Relaxed structures: P6/mmm YSi2(10-10) on Fm-3m LaTe(100)

5 cells of YSi2(10-10) on 4 of LaTe(100), with [2-423] along [011]; the film is strained by +2.9% and +0.6% in the plane and −1.2% along its normal. The learned potential PET-MAD placed the film on the substrate, for up to three pairs of terminations. DFT then relaxed up to 6 Å on each side of the interface, with the rest of the substrate held and the rest of the film rigid, and the same atoms of each slab alone.

The interface (16 La, 40 Si, 16 Te and 20 Y atoms), relaxed in r2SCAN+rVV10:
92
Lattice="9.1449 0 0 0 9.1449 0 0 0 40.32" pbc="T T F"
Te 0.015 4.565 7.455
Te 4.588 4.565 7.455
Te 0.015 9.137 7.455
Te 4.588 9.137 7.455
La 2.302 2.28 7.867
La 6.874 2.28 7.867
La 2.302 6.853 7.867
La 6.874 6.853 7.867
La 0.008 4.566 10.787
La 4.58 4.566 10.787
La 0.008 9.139 10.787
La 4.58 9.139 10.787
Te 2.295 2.281 10.942
Te 6.867 2.281 10.942
Te 2.295 6.853 10.942
Te 6.867 6.853 10.942
La 2.276 2.296 14.058
La 6.875 2.3 14.055
La 2.283 6.843 14.055
La 6.881 6.847 14.058
Te 4.579 9.144 14.143
Te 0.006 4.571 14.237
Te 4.579 4.571 14.235
Te 0.006 9.144 14.232
Te 2.242 2.259 17.247
Te 6.824 2.33 17.243
Te 2.329 6.819 17.244
Te 6.912 6.888 17.247
La 4.577 0.002 17.467
La 0.003 0.002 17.897
La 4.575 4.574 17.897
La 0.005 4.574 18.217
Si 8.37 1.893 20.209
Si 2.678 3.789 20.198
Si 6.469 5.361 20.197
Si 0.772 7.257 20.21
Si 4.571 0.004 20.347
Y 1.871 0.919 21.432
Y 5.495 2.71 21.45
Y 3.647 6.444 21.448
Y 7.271 8.236 21.432
Y 9.144 4.577 21.639
Si 8.291 1.838 22.497
Si 2.767 3.684 22.485
Si 6.374 5.476 22.483
Si 0.849 7.32 22.497
Si 4.57 0.007 22.592
Si 6.449 0.925 23.653
Si 0.977 2.721 23.674
Si 4.574 4.573 23.658
Si 8.168 6.425 23.674
Si 2.697 8.222 23.653
Y 9.143 0.003 24.831
Y 3.681 1.827 24.835
Y 7.337 3.651 24.832
Y 1.805 5.499 24.833
Y 5.461 7.324 24.834
Si 6.398 0.918 25.955
Si 0.911 2.748 25.955
Si 4.569 4.577 25.955
Si 8.227 6.405 25.955
Si 2.74 8.234 25.955
Si 4.57 0.001 27.1
Si 8.228 1.83 27.1
Si 2.741 3.659 27.1
Si 6.399 5.488 27.1
Si 0.912 7.317 27.1
Y 1.823 0.914 28.21
Y 5.481 2.743 28.21
Y 9.139 4.572 28.21
Y 3.652 6.401 28.21
Y 7.309 8.23 28.21
Si 8.228 1.826 29.404
Si 2.741 3.655 29.404
Si 6.399 5.484 29.404
Si 0.913 7.313 29.404
Si 4.57 9.142 29.404
Si 6.398 0.923 30.582
Si 0.911 2.752 30.582
Si 4.569 4.581 30.582
Si 8.227 6.41 30.582
Si 2.74 8.239 30.582
Y 0 0 31.774
Y 3.658 1.829 31.774
Y 7.316 3.658 31.774
Y 1.829 5.487 31.774
Y 5.487 7.316 31.774
Si 6.4 0.909 32.853
Si 0.913 2.738 32.853
Si 4.571 4.567 32.853
Si 8.229 6.396 32.853
Si 2.742 8.225 32.853

The strained slab of P6/mmm YSi2(10-10) alone (40 Si and 20 Y atoms), relaxed in r2SCAN+rVV10:
60
Lattice="9.1449 0 0 0 9.1449 0 0 0 25.92" pbc="T T F"
Si 4.567 0.006 6.671
Si 8.226 1.835 6.671
Si 2.739 3.664 6.671
Si 6.396 5.493 6.671
Si 0.91 7.322 6.671
Y 1.824 0.922 7.792
Y 5.482 2.751 7.792
Y 9.14 4.58 7.792
Y 3.653 6.409 7.792
Y 7.311 8.238 7.792
Si 4.566 0.011 8.92
Si 8.223 1.84 8.92
Si 2.736 3.669 8.92
Si 6.394 5.498 8.92
Si 0.908 7.327 8.92
Si 6.399 0.917 10.097
Si 0.912 2.746 10.097
Si 4.57 4.575 10.097
Si 8.227 6.404 10.097
Si 2.741 8.233 10.097
Y 9.141 0.005 11.293
Y 3.654 1.834 11.293
Y 7.312 3.663 11.293
Y 1.825 5.492 11.293
Y 5.483 7.321 11.293
Si 6.396 0.921 12.39
Si 0.909 2.75 12.39
Si 4.567 4.579 12.39
Si 8.225 6.408 12.39
Si 2.738 8.237 12.39
Si 4.568 0.004 13.535
Si 8.226 1.833 13.535
Si 2.739 3.662 13.535
Si 6.397 5.491 13.535
Si 0.91 7.32 13.535
Y 1.821 0.916 14.645
Y 5.479 2.745 14.645
Y 9.137 4.574 14.645
Y 3.65 6.403 14.645
Y 7.308 8.232 14.645
Si 4.569 -0.001 15.839
Si 8.227 1.828 15.839
Si 2.74 3.657 15.839
Si 6.398 5.486 15.839
Si 0.911 7.315 15.839
Si 6.397 0.925 17.017
Si 0.91 2.754 17.017
Si 4.568 4.583 17.017
Si 8.226 6.412 17.017
Si 2.739 8.241 17.017
Y 9.143 0.002 18.209
Y 3.656 1.831 18.209
Y 7.314 3.66 18.209
Y 1.827 5.489 18.209
Y 5.485 7.318 18.209
Si 6.398 0.911 19.288
Si 0.911 2.741 19.288
Si 4.569 4.569 19.288
Si 8.227 6.399 19.288
Si 2.74 8.227 19.288
